Relaxed structures: Cmcm CaTi2O4(001) on Pnma Ru4Si3(010)

6 cells of CaTi2O4(001) on 1 of Ru4Si3(010), with [1-10] along [100]; the film is strained by +2.1% and −3.0% in the plane and +0.4% along its normal. The learned potential PET-MAD placed the film on the substrate, for up to three pairs of terminations. DFT then relaxed up to 6 Å on each side of the interface, with the rest of the substrate held and the rest of the film rigid, and the same atoms of each slab alone.

The interface (18 Ca, 72 O, 48 Ru, 36 Si and 36 Ti atoms), relaxed in r2SCAN+rVV10:
210
Lattice="5.1723 0 0 0 17.1106 0 0 0 40.32" pbc="T T F"
Si 0.858 0.637 7.449
Si 0.153 10.372 7.419
Si 2.75 15.29 7.417
Ru 3.432 0.621 7.52
Ru 1.702 3.066 7.468
Ru 4.28 5.49 7.466
Ru 0.843 7.931 7.522
Si 3.452 7.927 7.451
Si 4.307 3.007 7.572
Si 1.714 5.551 7.574
Ru 2.652 10.329 7.557
Ru 4.376 12.593 7.618
Ru 1.794 13.074 7.621
Ru 0.072 15.329 7.558
Si 2.48 1.798 9.397
Si 5.068 6.756 9.398
Si 1.749 9.126 9.439
Si 4.335 16.538 9.438
Ru 0.014 1.808 9.484
Ru 2.603 6.75 9.485
Ru 4.303 9.118 9.514
Ru 0.845 11.427 9.491
Si 3.303 11.652 9.52
Si 0.707 14.003 9.522
Ru 3.425 14.242 9.493
Ru 1.713 16.552 9.512
Ru 3.36 4.023 9.578
Ru 0.774 4.531 9.578
Si 0.827 0.571 11.493
Ru 3.498 0.561 11.472
Ru 1.748 2.821 11.495
Si 4.505 3.186 11.519
Si 1.919 5.371 11.518
Ru 4.335 5.737 11.495
Ru 0.912 7.996 11.473
Si 3.412 7.985 11.495
Si 0.051 10.311 11.494
Ru 2.614 10.357 11.496
Ru 4.383 12.579 11.507
Ru 1.797 13.09 11.509
Ru 0.027 15.311 11.495
Si 2.634 15.359 11.495
Si 1.818 9.145 13.447
Si 2.534 1.769 13.517
Ru 5.137 1.805 13.519
Ru 3.38 4.013 13.493
Ru 0.799 4.52 13.469
Ru 2.546 6.737 13.503
Si 5.161 6.793 13.452
Ru 4.295 9.077 13.457
Ru 0.822 11.38 13.525
Si 3.246 11.816 13.51
Si 0.685 13.901 13.51
Ru 3.452 14.308 13.527
Ru 1.714 16.591 13.499
Si 4.371 16.567 13.473
Ru 4.347 5.751 15.43
Ru 0.904 8.068 15.415
Si 0.808 0.583 15.53
Ru 3.479 0.552 15.513
Si 4.546 3.255 15.485
Si 1.915 5.354 15.452
Si 3.412 8.023 15.467
Si 0.016 10.326 15.504
Ru 2.682 10.375 15.479
Ru 1.833 13.1 15.488
Ru 0.047 15.358 15.518
Ru 1.727 2.841 15.555
Ru 4.385 12.591 15.636
Si 2.647 15.353 15.6
Si 0.053 6.791 17.314
Ru 3.355 4.079 17.417
Si 1.726 9.077 17.407
Si 0.581 13.841 17.379
Si 2.665 1.793 17.476
Ru 0.799 4.581 17.456
Ru 2.622 6.774 17.454
Ru 4.321 9.077 17.451
Ru 1.03 11.389 17.527
Si 4.318 16.486 17.505
Ru 5.102 1.803 17.576
Ru 3.402 14.264 17.631
Ru 1.705 16.656 17.559
Si 3.595 11.457 17.652
O 0.819 2.516 19.512
O 0.056 5.331 19.538
O 4.373 8.378 19.546
O 3.513 11.259 19.481
O 2.608 13.977 19.571
O 1.755 16.805 19.623
Ti 4.272 3.543 19.654
Ti 3.437 6.402 19.703
Ti 1.676 12.176 19.7
Ti 0.844 15.011 19.734
Ti 2.652 9.329 19.774
Ti 0.005 0.697 19.864
O 3.587 1.827 20.683
O 2.748 4.667 20.661
O 1.927 7.543 20.685
O 1.046 10.432 20.708
O 0.16 13.228 20.673
O 4.479 16.067 20.716
Ti 2.782 0.004 21.215
Ti 1.851 2.875 21.165
Ti 1.034 5.727 21.152
Ti 0.218 8.591 21.152
Ti 4.503 11.446 21.213
Ti 3.621 14.278 21.175
O 1.017 1.067 21.645
O 0.193 3.903 21.636
O 4.522 6.776 21.596
O 3.621 9.664 21.607
O 2.798 12.465 21.644
O 1.895 15.292 21.64
Ca 3.796 5.002 22.944
Ca 2.946 7.854 22.948
Ca 4.639 2.16 22.983
O 2.494 3.054 23.047
Ca 2.064 10.709 22.98
Ca 1.215 13.554 22.973
Ca 0.346 16.398 22.992
O 3.378 0.205 23.073
O 1.651 5.909 23.062
O 0.785 8.768 23.059
O 5.098 11.617 23.064
O 4.238 14.463 23.077
O 0.967 1.046 24.454
O 0.105 3.897 24.454
O 4.415 6.749 24.454
O 3.553 9.601 24.454
O 2.691 12.453 24.454
O 1.829 15.305 24.454
Ti 2.753 0.023 24.875
Ti 1.891 2.875 24.875
Ti 1.029 5.727 24.875
Ti 0.167 8.578 24.875
Ti 4.477 11.43 24.875
Ti 3.615 14.282 24.875
O 3.519 1.797 25.532
O 2.657 4.649 25.532
O 1.795 7.501 25.532
O 0.932 10.353 25.532
O 0.07 13.204 25.532
O 4.381 16.056 25.532
Ti 5.139 0.718 26.197
Ti 4.277 3.57 26.197
Ti 3.415 6.422 26.197
Ti 2.553 9.273 26.197
Ti 1.691 12.125 26.197
Ti 0.829 14.977 26.197
O 0.895 2.55 26.615
O 0.033 5.402 26.615
O 4.343 8.254 26.615
O 3.481 11.105 26.615
O 2.619 13.957 26.615
O 1.757 16.809 26.615
O 4.542 0.546 28.053
Ca 2.393 1.449 28.052
O 3.68 3.398 28.053
Ca 1.531 4.3 28.052
O 2.817 6.25 28.053
Ca 0.669 7.152 28.052
O 1.956 9.102 28.053
Ca 4.979 10.004 28.052
O 1.093 11.954 28.053
Ca 4.117 12.856 28.052
O 0.231 14.805 28.053
Ca 3.255 15.708 28.052
O 0.884 2.554 29.482
O 0.022 5.406 29.482
O 4.332 8.258 29.482
O 3.47 11.11 29.482
O 2.608 13.961 29.482
O 1.746 16.813 29.482
Ti 5.145 0.724 29.869
Ti 4.283 3.576 29.869
Ti 3.421 6.428 29.869
Ti 2.559 9.28 29.869
Ti 1.697 12.132 29.869
Ti 0.835 14.983 29.869
O 3.514 1.791 30.513
O 2.652 4.643 30.513
O 1.79 7.495 30.513
O 0.928 10.347 30.513
O 0.066 13.198 30.513
O 4.376 16.05 30.513
Ti 2.773 0.011 31.243
Ti 1.911 2.863 31.243
Ti 1.049 5.715 31.243
Ti 0.187 8.567 31.243
Ti 4.497 11.418 31.243
Ti 3.635 14.27 31.243
O 0.971 1.026 31.681
O 0.109 3.878 31.681
O 4.419 6.729 31.681
O 3.557 9.581 31.681
O 2.695 12.433 31.681
O 1.833 15.285 31.681
O 3.463 0.22 32.928
Ca 4.545 2.101 32.937
O 2.601 3.071 32.928
Ca 3.683 4.953 32.937
O 1.739 5.923 32.928
Ca 2.821 7.804 32.937
O 0.877 8.775 32.928
Ca 1.959 10.656 32.937
O 0.015 11.627 32.928
Ca 1.097 13.508 32.937
O 4.325 14.478 32.928
Ca 0.235 16.36 32.937

The slab of Pnma Ru4Si3(010) alone (48 Ru and 36 Si atoms), relaxed in r2SCAN+rVV10:
84
Lattice="5.1723 0 0 0 17.1106 0 0 0 24" pbc="T T F"
Si 0.153 10.372 6.92
Si 2.75 15.29 6.918
Si 0.858 0.637 6.951
Ru 3.432 0.621 7.021
Ru 1.702 3.066 6.969
Ru 4.28 5.49 6.968
Ru 0.843 7.931 7.023
Si 3.452 7.927 6.952
Si 4.307 3.007 7.073
Si 1.714 5.551 7.076
Ru 2.652 10.329 7.058
Ru 4.376 12.593 7.12
Ru 1.794 13.074 7.122
Ru 0.072 15.329 7.059
Si 2.48 1.798 8.898
Si 5.068 6.756 8.899
Si 1.749 9.126 8.94
Si 4.335 16.538 8.939
Ru 0.014 1.808 8.985
Ru 2.603 6.75 8.986
Ru 4.303 9.118 9.015
Ru 0.845 11.427 8.992
Si 3.303 11.652 9.021
Si 0.707 14.003 9.024
Ru 3.425 14.242 8.995
Ru 1.713 16.552 9.013
Ru 3.36 4.023 9.079
Ru 0.774 4.531 9.079
Si 0.827 0.571 10.995
Ru 3.498 0.561 10.973
Ru 1.748 2.821 10.997
Si 4.505 3.186 11.02
Si 1.919 5.371 11.02
Ru 4.335 5.737 10.997
Ru 0.912 7.996 10.974
Si 3.412 7.985 10.996
Si 0.051 10.311 10.995
Ru 2.614 10.357 10.998
Ru 4.383 12.579 11.008
Ru 1.797 13.09 11.01
Ru 0.027 15.311 10.997
Si 2.634 15.359 10.996
Si 2.557 1.758 12.991
Ru 5.138 1.815 13.009
Ru 3.393 4.032 13.005
Ru 0.807 4.525 13.004
Ru 2.553 6.741 13.009
Si 5.144 6.799 12.992
Si 1.777 9.102 12.986
Ru 4.276 9.08 12.992
Ru 0.846 11.354 13.002
Si 3.26 11.76 12.974
Si 0.674 13.908 12.974
Ru 3.433 14.314 13.001
Ru 1.69 16.587 12.992
Si 4.363 16.565 12.985
Ru 4.409 12.615 14.924
Ru 1.823 13.053 14.924
Ru 3.468 0.526 14.973
Ru 1.762 2.828 14.997
Si 4.497 3.131 14.983
Si 1.911 5.424 14.983
Ru 4.349 5.728 14.997
Ru 0.882 8.03 14.973
Ru 2.608 10.368 14.983
Ru 0.022 15.3 14.984
Si 0.828 0.557 15.054
Si 3.414 8 15.054
Si 0.068 10.344 15.073
Si 2.655 15.324 15.073
Ru 5.108 1.782 16.939
Ru 3.359 4.071 16.863
Ru 0.773 4.486 16.863
Ru 2.522 6.774 16.939
Si 3.464 11.58 16.918
Si 0.878 14.087 16.918
Si 1.738 9.191 17.037
Ru 4.318 9.177 16.983
Ru 0.899 11.572 16.993
Ru 3.486 14.095 16.993
Ru 1.732 16.49 16.983
Si 4.324 16.477 17.037
Si 2.43 1.84 17.09
Si 5.017 6.716 17.09

The strained slab of Cmcm CaTi2O4(001) alone (18 Ca, 72 O and 36 Ti atoms), relaxed in r2SCAN+rVV10:
126
Lattice="5.1723 0 0 0 17.1106 0 0 0 26.88" pbc="T T F"
O 0.787 2.543 6.685
O 5.097 5.395 6.684
O 4.235 8.246 6.685
O 3.373 11.098 6.685
O 2.511 13.95 6.685
O 1.649 16.802 6.685
Ti 0.135 0.79 7.264
Ti 4.444 3.641 7.264
Ti 3.583 6.493 7.264
Ti 2.72 9.345 7.264
Ti 1.859 12.197 7.264
Ti 0.996 15.048 7.264
O 3.596 1.83 7.756
O 2.734 4.683 7.755
O 1.872 7.534 7.756
O 1.01 10.386 7.755
O 0.148 13.237 7.756
O 4.458 16.09 7.755
Ti 2.818 0.04 8.356
Ti 1.955 2.893 8.356
Ti 1.094 5.744 8.356
Ti 0.231 8.597 8.356
Ti 4.542 11.447 8.356
Ti 3.679 14.3 8.356
O 1.013 1.054 8.905
O 0.151 3.906 8.905
O 4.462 6.757 8.905
O 3.599 9.609 8.905
O 2.737 12.461 8.905
O 1.875 15.313 8.905
O 3.379 0.209 10.247
O 2.517 3.061 10.247
O 1.655 5.913 10.247
O 0.793 8.765 10.247
O 5.103 11.617 10.247
O 4.241 14.468 10.247
Ca 4.639 2.146 10.29
Ca 3.777 4.997 10.29
Ca 2.915 7.849 10.29
Ca 2.053 10.701 10.29
Ca 1.191 13.553 10.29
Ca 0.329 16.404 10.29
O 0.986 1.052 11.681
O 0.124 3.903 11.681
O 4.435 6.755 11.681
O 3.573 9.607 11.681
O 2.711 12.459 11.681
O 1.849 15.31 11.681
Ti 2.772 0.029 12.102
Ti 1.91 2.881 12.102
Ti 1.048 5.732 12.102
Ti 0.186 8.584 12.102
Ti 4.497 11.436 12.102
Ti 3.634 14.288 12.102
O 3.538 1.803 12.758
O 2.676 4.655 12.758
O 1.814 7.507 12.758
O 0.952 10.359 12.758
O 0.09 13.21 12.758
O 4.4 16.062 12.758
Ti 5.159 0.724 13.423
Ti 4.297 3.576 13.423
Ti 3.435 6.428 13.423
Ti 2.573 9.279 13.423
Ti 1.711 12.131 13.423
Ti 0.849 14.983 13.423
O 0.915 2.556 13.841
O 0.053 5.408 13.841
O 4.363 8.259 13.841
O 3.501 11.111 13.841
O 2.639 13.963 13.841
O 1.777 16.815 13.841
O 4.561 0.552 15.279
Ca 2.413 1.454 15.279
O 3.699 3.404 15.279
Ca 1.551 4.306 15.279
O 2.837 6.256 15.279
Ca 0.689 7.158 15.279
O 1.975 9.108 15.279
Ca 4.999 10.01 15.279
O 1.113 11.959 15.279
Ca 4.137 12.862 15.279
O 0.251 14.811 15.279
Ca 3.275 15.713 15.279
O 0.904 2.56 16.709
O 0.042 5.412 16.709
O 4.352 8.264 16.709
O 3.49 11.116 16.709
O 2.628 13.967 16.709
O 1.766 16.819 16.709
Ti 5.165 0.73 17.096
Ti 4.303 3.582 17.096
Ti 3.441 6.434 17.096
Ti 2.579 9.286 17.096
Ti 1.717 12.137 17.096
Ti 0.855 14.989 17.096
O 3.534 1.797 17.739
O 2.671 4.649 17.739
O 1.81 7.5 17.739
O 0.947 10.352 17.739
O 0.085 13.204 17.739
O 4.396 16.056 17.739
Ti 2.792 0.017 18.469
Ti 1.931 2.869 18.469
Ti 1.068 5.721 18.469
Ti 0.206 8.572 18.469
Ti 4.517 11.424 18.469
Ti 3.655 14.276 18.469
O 0.991 1.032 18.907
O 0.129 3.884 18.907
O 4.439 6.735 18.907
O 3.577 9.587 18.907
O 2.715 12.439 18.907
O 1.853 15.291 18.907
O 3.483 0.225 20.154
Ca 4.565 2.107 20.163
O 2.621 3.077 20.154
Ca 3.703 4.958 20.163
O 1.759 5.929 20.154
Ca 2.841 7.81 20.163
O 0.897 8.781 20.154
Ca 1.979 10.662 20.163
O 0.035 11.632 20.154
Ca 1.117 13.514 20.163
O 4.345 14.484 20.154
Ca 0.255 16.366 20.163

The interface (18 Ca, 72 O, 48 Ru, 36 Si and 36 Ti atoms), relaxed in r2SCAN+rVV10:
210
Lattice="5.1723 0 0 0 17.1106 0 0 0 40.32" pbc="T T F"
Si 0.858 0.637 6.949
Si 0.153 10.372 6.919
Si 2.75 15.29 6.917
Ru 3.432 0.621 7.02
Ru 1.702 3.066 6.968
Ru 4.28 5.49 6.966
Ru 0.843 7.931 7.022
Si 3.452 7.927 6.95
Si 4.307 3.007 7.072
Si 1.714 5.551 7.074
Ru 2.652 10.329 7.056
Ru 4.376 12.593 7.118
Ru 1.794 13.074 7.121
Ru 0.072 15.329 7.058
Si 2.48 1.798 8.896
Si 5.068 6.756 8.897
Si 1.749 9.126 8.939
Si 4.335 16.538 8.937
Ru 0.014 1.808 8.984
Ru 2.603 6.75 8.985
Ru 4.303 9.118 9.014
Ru 0.845 11.427 8.991
Si 3.303 11.652 9.019
Si 0.707 14.003 9.022
Ru 3.425 14.242 8.993
Ru 1.713 16.552 9.011
Ru 3.36 4.023 9.078
Ru 0.774 4.531 9.078
Si 0.827 0.571 10.993
Ru 3.498 0.561 10.971
Ru 1.748 2.821 10.995
Si 4.505 3.186 11.019
Si 1.919 5.371 11.018
Ru 4.335 5.737 10.995
Ru 0.912 7.996 10.973
Si 3.412 7.985 10.995
Si 0.051 10.311 10.994
Ru 2.614 10.357 10.996
Ru 4.383 12.579 11.007
Ru 1.797 13.09 11.009
Ru 0.027 15.311 10.995
Si 2.634 15.359 10.995
Si 2.567 1.762 12.998
Ru 5.147 1.814 13.023
Ru 3.406 4.03 13.006
Ru 0.822 4.52 13.019
Ru 2.555 6.741 13.009
Si 5.145 6.78 13.005
Si 1.774 9.093 12.974
Ru 4.282 9.063 13.004
Ru 0.839 11.352 12.975
Si 3.237 11.768 12.955
Si 0.66 13.91 12.955
Ru 3.425 14.31 12.982
Ru 1.682 16.584 12.986
Si 4.349 16.575 12.979
Ru 4.401 12.611 14.889
Ru 1.806 13.053 14.887
Ru 3.458 0.51 14.983
Si 0.836 0.558 15.027
Ru 1.806 2.833 15.014
Si 4.556 3.18 15.003
Si 1.947 5.418 14.992
Ru 4.35 5.721 15.027
Ru 0.892 8.015 14.996
Si 0.091 10.36 15.03
Ru 2.583 10.363 14.962
Si 2.648 15.312 15.029
Ru 5.164 15.297 14.968
Si 3.407 7.998 15.057
Si 3.454 11.565 16.846
Ru 5.148 1.737 16.916
Ru 3.361 4.041 16.909
Ru 0.796 4.539 16.908
Si 0.808 14.088 16.861
Ru 2.579 6.783 16.966
Si 5.111 6.822 17.033
Si 1.727 9.208 17.05
Ru 4.328 9.251 16.96
Ru 0.898 11.61 16.99
Ru 3.42 14.017 16.979
Ru 1.725 16.426 16.954
Si 2.439 1.781 17.108
Si 4.279 16.437 17.058
Ca 0.273 2.954 19.642
Ca 1.111 0.1 19.746
Ca 2.027 14.376 19.731
Ca 4.569 5.764 19.778
Ca 3.729 8.623 19.766
Ca 2.901 11.494 19.759
O 3.459 3.881 20.138
O 2.591 6.736 20.133
O 4.337 1.075 20.185
O 1.785 9.613 20.195
O 0.921 12.456 20.159
O 0.041 15.304 20.195
O 1.763 1.835 21.305
O 0.904 4.672 21.301
O 0.049 7.53 21.306
O 4.373 10.387 21.312
O 3.507 13.237 21.309
O 2.636 16.095 21.317
Ti 3.558 0.821 21.726
Ti 2.695 3.657 21.706
Ti 1.844 6.513 21.713
Ti 0.987 9.37 21.731
Ti 0.139 12.227 21.716
Ti 4.432 15.074 21.736
O 3.4 5.425 22.539
O 4.241 2.579 22.574
O 2.538 8.274 22.557
O 1.675 11.133 22.569
O 0.811 13.985 22.571
O 5.113 16.842 22.567
Ti 0.764 1.535 23.086
Ti 5.08 4.373 23.084
Ti 4.218 7.23 23.087
Ti 3.361 10.086 23.091
Ti 2.499 12.936 23.09
Ti 1.631 15.793 23.09
O 2.497 0.499 23.52
O 1.642 3.351 23.51
O 0.784 6.194 23.506
O 5.093 9.046 23.518
O 4.234 11.902 23.513
O 3.364 14.753 23.522
O 0.167 1.35 24.92
Ca 3.191 2.252 24.919
O 4.477 4.202 24.92
Ca 2.329 5.104 24.919
O 3.615 7.053 24.92
Ca 1.466 7.956 24.919
O 2.753 9.905 24.92
Ca 0.605 10.807 24.919
O 1.891 12.757 24.92
Ca 4.915 13.659 24.919
O 1.029 15.609 24.92
Ca 4.053 16.511 24.919
O 2.556 0.502 26.357
O 1.694 3.354 26.357
O 0.832 6.205 26.357
O 5.142 9.057 26.357
O 4.28 11.909 26.357
O 3.418 14.761 26.357
Ti 0.768 1.519 26.775
Ti 5.078 4.371 26.775
Ti 4.216 7.223 26.775
Ti 3.354 10.074 26.775
Ti 2.492 12.926 26.775
Ti 1.63 15.778 26.775
O 4.314 2.599 27.436
O 3.452 5.451 27.436
O 2.59 8.303 27.436
O 1.728 11.154 27.436
O 0.866 14.006 27.436
O 0.003 16.858 27.436
Ti 3.551 0.826 28.098
Ti 2.689 3.677 28.098
Ti 1.827 6.529 28.098
Ti 0.965 9.381 28.098
Ti 0.103 12.233 28.098
Ti 4.413 15.084 28.098
O 1.765 1.849 28.516
O 0.903 4.7 28.516
O 0.041 7.552 28.516
O 4.351 10.404 28.516
O 3.489 13.256 28.516
O 2.627 16.108 28.516
Ca 1.095 0.088 29.897
O 4.145 1.004 29.943
Ca 0.233 2.939 29.897
O 3.283 3.856 29.943
Ca 4.543 5.791 29.897
O 2.421 6.707 29.943
Ca 3.681 8.643 29.897
O 1.559 9.559 29.943
Ca 2.819 11.495 29.897
O 0.697 12.411 29.943
Ca 1.957 14.347 29.897
O 5.007 15.263 29.943
O 1.793 1.853 31.277
O 0.931 4.704 31.277
O 0.069 7.556 31.277
O 4.379 10.408 31.277
O 3.517 13.26 31.277
O 2.655 16.111 31.277
Ti 3.592 0.839 31.849
Ti 2.73 3.691 31.849
Ti 1.868 6.543 31.849
Ti 1.006 9.394 31.849
Ti 0.144 12.246 31.849
Ti 4.454 15.098 31.849
O 4.395 2.636 32.422
O 3.533 5.488 32.422
O 2.671 8.34 32.422
O 1.809 11.192 32.422
O 0.947 14.043 32.422
O 0.085 16.895 32.422
Ti 0.917 1.589 32.89
Ti 0.056 4.44 32.89
Ti 4.366 7.292 32.89
Ti 3.504 10.144 32.89
Ti 2.642 12.996 32.89
Ti 1.78 15.847 32.89
O 2.449 0.495 33.481
O 1.587 3.346 33.481
O 0.725 6.198 33.481
O 5.035 9.05 33.481
O 4.173 11.902 33.481
O 3.311 14.754 33.481

The strained slab of Cmcm CaTi2O4(001) alone (18 Ca, 72 O and 36 Ti atoms), relaxed in r2SCAN+rVV10:
126
Lattice="5.1723 0 0 0 17.1106 0 0 0 26.88" pbc="T T F"
Ca 1.087 0.066 6.648
Ca 0.227 2.919 6.645
Ca 4.535 5.77 6.649
Ca 3.674 8.622 6.646
Ca 2.812 11.474 6.647
Ca 1.95 14.326 6.647
O 4.301 1.032 6.743
O 3.44 3.882 6.743
O 2.577 6.735 6.743
O 1.716 9.587 6.743
O 0.853 12.439 6.743
O 5.163 15.29 6.743
O 1.79 1.833 7.959
O 0.929 4.684 7.959
O 0.066 7.537 7.959
O 4.376 10.388 7.959
O 3.514 13.24 7.959
O 2.652 16.091 7.959
Ti 3.594 0.82 8.406
Ti 2.732 3.67 8.406
Ti 1.87 6.523 8.406
Ti 1.008 9.374 8.406
Ti 0.146 12.226 8.406
Ti 4.456 15.077 8.406
O 4.319 2.594 9.157
O 3.458 5.445 9.155
O 2.595 8.297 9.156
O 1.734 11.149 9.156
O 0.872 14.001 9.156
O 0.009 16.853 9.155
Ti 0.786 1.533 9.778
Ti 5.097 4.383 9.778
Ti 4.234 7.236 9.778
Ti 3.373 10.088 9.778
Ti 2.511 12.939 9.778
Ti 1.649 15.791 9.778
O 2.554 0.508 10.168
O 1.693 3.36 10.168
O 0.83 6.211 10.168
O 5.141 9.063 10.168
O 4.279 11.915 10.168
O 3.417 14.767 10.168
O 0.189 1.354 11.605
Ca 3.212 2.256 11.604
O 4.499 4.206 11.605
Ca 2.35 5.108 11.604
O 3.637 7.058 11.605
Ca 1.488 7.96 11.604
O 2.775 9.91 11.605
Ca 0.626 10.812 11.604
O 1.913 12.761 11.605
Ca 4.936 13.664 11.604
O 1.05 15.613 11.605
Ca 4.074 16.515 11.604
O 2.577 0.506 13.043
O 1.715 3.358 13.043
O 0.853 6.21 13.043
O 5.163 9.062 13.043
O 4.301 11.913 13.043
O 3.439 14.765 13.043
Ti 0.789 1.523 13.46
Ti 5.1 4.375 13.46
Ti 4.238 7.227 13.46
Ti 3.376 10.079 13.46
Ti 2.514 12.93 13.46
Ti 1.651 15.782 13.46
O 4.335 2.603 14.121
O 3.473 5.455 14.121
O 2.611 8.307 14.121
O 1.749 11.159 14.121
O 0.887 14.011 14.121
O 0.025 16.862 14.121
Ti 3.573 0.83 14.783
Ti 2.711 3.682 14.783
Ti 1.849 6.534 14.783
Ti 0.987 9.385 14.783
Ti 0.125 12.237 14.783
Ti 4.435 15.089 14.783
O 1.786 1.853 15.201
O 0.924 4.705 15.201
O 0.062 7.557 15.201
O 4.372 10.408 15.201
O 3.51 13.26 15.201
O 2.648 16.112 15.201
Ca 1.117 0.092 16.582
O 4.167 1.008 16.628
Ca 0.255 2.944 16.582
O 3.305 3.86 16.628
Ca 4.565 5.796 16.582
O 2.443 6.712 16.628
Ca 3.703 8.648 16.582
O 1.581 9.564 16.628
Ca 2.841 11.499 16.582
O 0.719 12.415 16.628
Ca 1.979 14.351 16.582
O 5.029 15.267 16.628
O 1.815 1.857 17.962
O 0.953 4.709 17.962
O 0.091 7.56 17.962
O 4.401 10.412 17.962
O 3.539 13.264 17.962
O 2.677 16.116 17.962
Ti 3.614 0.843 18.534
Ti 2.752 3.695 18.534
Ti 1.89 6.547 18.534
Ti 1.028 9.399 18.534
Ti 0.166 12.25 18.534
Ti 4.476 15.102 18.534
O 4.417 2.641 19.107
O 3.555 5.492 19.107
O 2.693 8.344 19.107
O 1.831 11.196 19.107
O 0.969 14.048 19.107
O 0.106 16.899 19.107
Ti 0.939 1.593 19.575
Ti 0.077 4.445 19.575
Ti 4.387 7.296 19.575
Ti 3.525 10.148 19.575
Ti 2.663 13 19.575
Ti 1.801 15.852 19.575
O 2.471 0.499 20.167
O 1.609 3.351 20.167
O 0.747 6.203 20.167
O 5.057 9.054 20.167
O 4.195 11.906 20.167
O 3.333 14.758 20.167
